Relaxed crystal structures

LaSi3O2 (P-3m1), relaxed in r2SCAN:
{"group": "P-3m1", "cell": {"a": 3.913, "c": 16.175}, "sites": [["La", "2d", "2/3", "1/3", 0.0968], ["O", "2d", "1/3", "2/3", 0.0539], ["O", "2c", 0, 0, 0.1797], ["Si", "2c", 0, 0, 0.2818], ["Si", "2d", "2/3", "1/3", 0.331], ["Si", "2d", "2/3", "1/3", 0.4765]]}

La8Ge10Si8O13 (P-3m1), relaxed in r2SCAN:
{"group": "P-3m1", "cell": {"a": 3.942, "c": 53.914}, "sites": [["O", "1a", 0, 0, 0], ["La", "2d", "2/3", "1/3", 0.0279], ["O", "2d", "1/3", "2/3", 0.0401], ["O", "2d", "2/3", "1/3", 0.0733], ["La", "2d", "1/3", "2/3", 0.0855], ["O", "2c", 0, 0, 0.1134], ["La", "2d", "2/3", "1/3", 0.1413], ["O", "2d", "1/3", "2/3", 0.1537], ["O", "2d", "2/3", "1/3", 0.1864], ["La", "2d", "1/3", "2/3", 0.1989], ["O", "2c", 0, 0, 0.2235], ["Si", "2c", 0, 0, 0.2541], ["Ge", "2d", "1/3", "2/3", 0.2691], ["Si", "2d", "1/3", "2/3", 0.3135], ["Ge", "2d", "2/3", "1/3", 0.3282], ["Si", "2d", "2/3", "1/3", 0.3727], ["Ge", "2c", 0, 0, 0.3874], ["Si", "2c", 0, 0, 0.432], ["Ge", "2d", "1/3", "2/3", 0.4466], ["Ge", "2d", "1/3", "2/3", 0.4922]]}

Li2La3Ga2Ge3O5 (R-3m), relaxed in r2SCAN:
{"group": "R-3m", "cell": {"a": 4.061, "c": 107.099}, "sites": [["La", "6c", 0, 0, 0.3473], ["O", "6c", 0, 0, 0.675], ["O", "6c", 0, 0, 0.0274], ["La", "6c", 0, 0, 0.7075], ["O", "6c", 0, 0, 0.38], ["O", "6c", 0, 0, 0.7296], ["La", "6c", 0, 0, 0.4023], ["O", "6c", 0, 0, 0.0809], ["Ga", "6c", 0, 0, 0.0976], ["Ge", "6c", 0, 0, 0.4393], ["Li", "6c", 0, 0, 0.7795], ["Ga", "6c", 0, 0, 0.4629], ["Ge", "6c", 0, 0, 0.8047], ["Li", "6c", 0, 0, 0.1466], ["Ge", "6c", 0, 0, 0.8287]]}

La4Al4Ge6Si12O13 (Immm), relaxed in r2SCAN:
{"group": "Immm", "cell": {"a": 7.638, "b": 3.843, "c": 83.241}, "sites": [["La", "2d", 0, 0.5, 0], ["La", "2c", 0.5, 0.5, 0], ["O", "4e", 0.2416, 0, 0], ["Al", "8m", 0.248, 0, 0.0226], ["O", "4i", 0, 0, 0.0233], ["O", "4j", 0.5, 0, 0.0218], ["O", "8m", 0.2501, 0.5, 0.0225], ["La", "4j", 0, 0.5, 0.0459], ["La", "4i", 0.5, 0.5, 0.0443], ["O", "8m", 0.2604, 0, 0.0452], ["Al", "8m", 0.2388, 0, 0.0676], ["O", "4i", 0, 0, 0.066], ["O", "4j", 0.5, 0, 0.069], ["O", "8m", 0.2646, 0.5, 0.0676], ["La", "4i", 0.5, 0.5, 0.0869], ["O", "8m", 0.2692, 0, 0.0916], ["Si", "8m", 0.1593, 0, 0.1085], ["Ge", "8m", 0.2363, 0.5, 0.1244], ["Si", "4j", 0, 0.5, 0.1429], ["Si", "4i", 0.5, 0.5, 0.1401], ["Si", "4i", 0, 0, 0.1587], ["Si", "4j", 0.5, 0, 0.1566], ["Ge", "8m", 0.2556, 0, 0.1747], ["Si", "8m", 0.2534, 0.5, 0.1916], ["Si", "4j", 0, 0.5, 0.2077], ["Si", "4i", 0.5, 0.5, 0.2082], ["Ge", "4i", 0, 0, 0.2247], ["Ge", "4j", 0.5, 0, 0.225], ["Si", "8m", 0.2496, 0, 0.2419]]}

La2Al3Th2Si3O5 (R-3m), relaxed in r2SCAN:
{"group": "R-3m", "cell": {"a": 4.078, "c": 113.619}, "sites": [["Al", "6c", 0, 0, 0.3414], ["Si", "6c", 0, 0, 0.681], ["La", "6c", 0, 0, 0.0318], ["Si", "6c", 0, 0, 0.3825], ["Al", "6c", 0, 0, 0.7223], ["Al", "6c", 0, 0, 0.405], ["Si", "6c", 0, 0, 0.745], ["La", "6c", 0, 0, 0.098], ["O", "6c", 0, 0, 0.4372], ["O", "6c", 0, 0, 0.1187], ["Th", "6c", 0, 0, 0.4585], ["O", "6c", 0, 0, 0.7987], ["O", "6c", 0, 0, 0.4793], ["Th", "6c", 0, 0, 0.8195], ["O", "6c", 0, 0, 0.1596]]}

CaLa3Al6Th4Si6O10 (R3m), relaxed in r2SCAN:
{"group": "R3m", "cell": {"a": 4.07, "c": 113.414}, "sites": [["Al", "3a", 0, 0, 0.3414], ["Si", "3a", 0, 0, 0.6814], ["La", "3a", 0, 0, 0.032], ["Si", "3a", 0, 0, 0.3828], ["Al", "3a", 0, 0, 0.7227], ["Al", "3a", 0, 0, 0.4054], ["Si", "3a", 0, 0, 0.7454], ["La", "3a", 0, 0, 0.0985], ["O", "3a", 0, 0, 0.4377], ["O", "3a", 0, 0, 0.1192], ["Th", "3a", 0, 0, 0.4592], ["O", "3a", 0, 0, 0.7993], ["O", "3a", 0, 0, 0.48], ["Th", "3a", 0, 0, 0.8202], ["O", "3a", 0, 0, 0.1603], ["Al", "3a", 0, 0, 0.6587], ["Si", "3a", 0, 0, 0.3189], ["Ca", "3a", 0, 0, 0.9687], ["Si", "3a", 0, 0, 0.6189], ["Al", "3a", 0, 0, 0.2787], ["Al", "3a", 0, 0, 0.5962], ["Si", "3a", 0, 0, 0.256], ["La", "3a", 0, 0, 0.9031], ["O", "3a", 0, 0, 0.5637], ["O", "3a", 0, 0, 0.8822], ["Th", "3a", 0, 0, 0.5424], ["O", "3a", 0, 0, 0.2022], ["O", "3a", 0, 0, 0.5215], ["Th", "3a", 0, 0, 0.1814], ["O", "3a", 0, 0, 0.8411]]}

NaLa3Al6Th4Si6O10 (R3m), relaxed in r2SCAN:
{"group": "R3m", "cell": {"a": 4.056, "c": 114.967}, "sites": [["Al", "3a", 0, 0, 0.3414], ["Si", "3a", 0, 0, 0.6822], ["La", "3a", 0, 0, 0.0321], ["Si", "3a", 0, 0, 0.383], ["Al", "3a", 0, 0, 0.7231], ["Al", "3a", 0, 0, 0.4054], ["Si", "3a", 0, 0, 0.7454], ["La", "3a", 0, 0, 0.0984], ["O", "3a", 0, 0, 0.4373], ["O", "3a", 0, 0, 0.1188], ["Th", "3a", 0, 0, 0.4588], ["O", "3a", 0, 0, 0.7987], ["O", "3a", 0, 0, 0.4792], ["Th", "3a", 0, 0, 0.8195], ["O", "3a", 0, 0, 0.1595], ["Al", "3a", 0, 0, 0.6586], ["Si", "3a", 0, 0, 0.3195], ["Na", "3a", 0, 0, 0.9683], ["Si", "3a", 0, 0, 0.6174], ["Al", "3a", 0, 0, 0.277], ["Al", "3a", 0, 0, 0.5952], ["Si", "3a", 0, 0, 0.2543], ["La", "3a", 0, 0, 0.9015], ["O", "3a", 0, 0, 0.5621], ["O", "3a", 0, 0, 0.8808], ["Th", "3a", 0, 0, 0.5411], ["O", "3a", 0, 0, 0.2009], ["O", "3a", 0, 0, 0.5203], ["Th", "3a", 0, 0, 0.1804], ["O", "3a", 0, 0, 0.8401]]}

CaLa3ZnAl5Th4Si6O10 (R3m), relaxed in r2SCAN:
{"group": "R3m", "cell": {"a": 4.066, "c": 113.504}, "sites": [["Al", "3a", 0, 0, 0.3414], ["Si", "3a", 0, 0, 0.6816], ["La", "3a", 0, 0, 0.0331], ["Si", "3a", 0, 0, 0.3827], ["Zn", "3a", 0, 0, 0.7223], ["Al", "3a", 0, 0, 0.4051], ["Si", "3a", 0, 0, 0.7451], ["La", "3a", 0, 0, 0.098], ["O", "3a", 0, 0, 0.4374], ["O", "3a", 0, 0, 0.1189], ["Th", "3a", 0, 0, 0.4587], ["O", "3a", 0, 0, 0.799], ["O", "3a", 0, 0, 0.4797], ["Th", "3a", 0, 0, 0.8198], ["O", "3a", 0, 0, 0.16], ["Al", "3a", 0, 0, 0.6589], ["Si", "3a", 0, 0, 0.3189], ["Ca", "3a", 0, 0, 0.9686], ["Si", "3a", 0, 0, 0.6188], ["Al", "3a", 0, 0, 0.2785], ["Al", "3a", 0, 0, 0.5959], ["Si", "3a", 0, 0, 0.2558], ["La", "3a", 0, 0, 0.9026], ["O", "3a", 0, 0, 0.5635], ["O", "3a", 0, 0, 0.8819], ["Th", "3a", 0, 0, 0.5419], ["O", "3a", 0, 0, 0.2019], ["O", "3a", 0, 0, 0.5212], ["Th", "3a", 0, 0, 0.1809], ["O", "3a", 0, 0, 0.8408]]}

SrLa3Al6Th4Si6O10 (R3m), relaxed in r2SCAN:
{"group": "R3m", "cell": {"a": 4.078, "c": 114.419}, "sites": [["Al", "3a", 0, 0, 0.3414], ["Si", "3a", 0, 0, 0.6813], ["La", "3a", 0, 0, 0.0318], ["Si", "3a", 0, 0, 0.3824], ["Al", "3a", 0, 0, 0.7222], ["Al", "3a", 0, 0, 0.4048], ["Si", "3a", 0, 0, 0.7446], ["La", "3a", 0, 0, 0.0976], ["O", "3a", 0, 0, 0.4367], ["O", "3a", 0, 0, 0.1181], ["Th", "3a", 0, 0, 0.458], ["O", "3a", 0, 0, 0.798], ["O", "3a", 0, 0, 0.4786], ["Th", "3a", 0, 0, 0.8187], ["O", "3a", 0, 0, 0.1587], ["Al", "3a", 0, 0, 0.6588], ["Si", "3a", 0, 0, 0.3191], ["Sr", "3a", 0, 0, 0.9673], ["Si", "3a", 0, 0, 0.616], ["Al", "3a", 0, 0, 0.276], ["Al", "3a", 0, 0, 0.5935], ["Si", "3a", 0, 0, 0.2534], ["La", "3a", 0, 0, 0.9007], ["O", "3a", 0, 0, 0.5614], ["O", "3a", 0, 0, 0.8801], ["Th", "3a", 0, 0, 0.5403], ["O", "3a", 0, 0, 0.2002], ["O", "3a", 0, 0, 0.5196], ["Th", "3a", 0, 0, 0.1796], ["O", "3a", 0, 0, 0.8394]]}

LiLa3Al6Th4Si6O10 (R3m), relaxed in r2SCAN:
{"group": "R3m", "cell": {"a": 4.052, "c": 112.7}, "sites": [["Al", "3a", 0, 0, 0.3414], ["Si", "3a", 0, 0, 0.6823], ["La", "3a", 0, 0, 0.0326], ["Si", "3a", 0, 0, 0.3839], ["Al", "3a", 0, 0, 0.7241], ["Al", "3a", 0, 0, 0.4067], ["Si", "3a", 0, 0, 0.7469], ["La", "3a", 0, 0, 0.1003], ["O", "3a", 0, 0, 0.4394], ["O", "3a", 0, 0, 0.1211], ["Th", "3a", 0, 0, 0.4613], ["O", "3a", 0, 0, 0.8013], ["O", "3a", 0, 0, 0.4822], ["Th", "3a", 0, 0, 0.8226], ["O", "3a", 0, 0, 0.1627], ["Al", "3a", 0, 0, 0.6581], ["Si", "3a", 0, 0, 0.319], ["Li", "3a", 0, 0, 0.9707], ["Si", "3a", 0, 0, 0.6232], ["Al", "3a", 0, 0, 0.2827], ["Al", "3a", 0, 0, 0.6005], ["Si", "3a", 0, 0, 0.2595], ["La", "3a", 0, 0, 0.9063], ["O", "3a", 0, 0, 0.5668], ["O", "3a", 0, 0, 0.8852], ["Th", "3a", 0, 0, 0.5454], ["O", "3a", 0, 0, 0.205], ["O", "3a", 0, 0, 0.5241], ["Th", "3a", 0, 0, 0.184], ["O", "3a", 0, 0, 0.8436]]}

NaCaLa6Al12Th8Si12O20 (R-3m), relaxed in r2SCAN:
{"group": "R-3m", "cell": {"a": 4.066, "c": 228.067}, "sites": [["Na", "3a", 0, 0, 0], ["Si", "6c", 0, 0, 0.6755], ["Al", "6c", 0, 0, 0.3451], ["Al", "6c", 0, 0, 0.6865], ["Si", "6c", 0, 0, 0.3569], ["La", "6c", 0, 0, 0.032], ["Si", "6c", 0, 0, 0.7075], ["Al", "6c", 0, 0, 0.3774], ["Al", "6c", 0, 0, 0.7187], ["Si", "6c", 0, 0, 0.3887], ["La", "6c", 0, 0, 0.0652], ["O", "6c", 0, 0, 0.7348], ["O", "6c", 0, 0, 0.0755], ["Th", "6c", 0, 0, 0.7455], ["O", "6c", 0, 0, 0.4155], ["O", "6c", 0, 0, 0.7559], ["Th", "6c", 0, 0, 0.426], ["O", "6c", 0, 0, 0.096], ["O", "6c", 0, 0, 0.4364], ["Th", "6c", 0, 0, 0.1065], ["O", "6c", 0, 0, 0.7765], ["O", "6c", 0, 0, 0.1168], ["Th", "6c", 0, 0, 0.7869], ["O", "6c", 0, 0, 0.4568], ["O", "6c", 0, 0, 0.7975], ["La", "6c", 0, 0, 0.4672], ["Si", "6c", 0, 0, 0.1436], ["Al", "6c", 0, 0, 0.8137], ["Al", "6c", 0, 0, 0.1549], ["Si", "6c", 0, 0, 0.825], ["Ca", "3b", 0, 0, 0.5]]}

NaCaLa6Al12Th8Si12O20 (R-3m), relaxed in r2SCAN:
{"group": "R-3m", "cell": {"a": 4.067, "c": 230.993}, "sites": [["Na", "3a", 0, 0, 0], ["Si", "6c", 0, 0, 0.3421], ["Al", "6c", 0, 0, 0.6782], ["Al", "6c", 0, 0, 0.3529], ["Si", "6c", 0, 0, 0.6899], ["Th", "6c", 0, 0, 0.0314], ["Si", "6c", 0, 0, 0.3724], ["Al", "6c", 0, 0, 0.71], ["O", "6c", 0, 0, 0.7173], ["La", "6c", 0, 0, 0.3896], ["O", "6c", 0, 0, 0.0591], ["O", "6c", 0, 0, 0.3997], ["Th", "6c", 0, 0, 0.0696], ["O", "6c", 0, 0, 0.7396], ["O", "6c", 0, 0, 0.0798], ["Th", "6c", 0, 0, 0.7499], ["O", "6c", 0, 0, 0.4199], ["O", "6c", 0, 0, 0.7601], ["Th", "6c", 0, 0, 0.4302], ["O", "6c", 0, 0, 0.1001], ["O", "6c", 0, 0, 0.4406], ["La", "6c", 0, 0, 0.1102], ["O", "6c", 0, 0, 0.7823], ["Al", "6c", 0, 0, 0.7897], ["Si", "6c", 0, 0, 0.1272], ["La", "6c", 0, 0, 0.4681], ["Si", "6c", 0, 0, 0.8106], ["Al", "6c", 0, 0, 0.1473], ["Al", "6c", 0, 0, 0.8218], ["Si", "6c", 0, 0, 0.1585], ["Ca", "3b", 0, 0, 0.5]]}
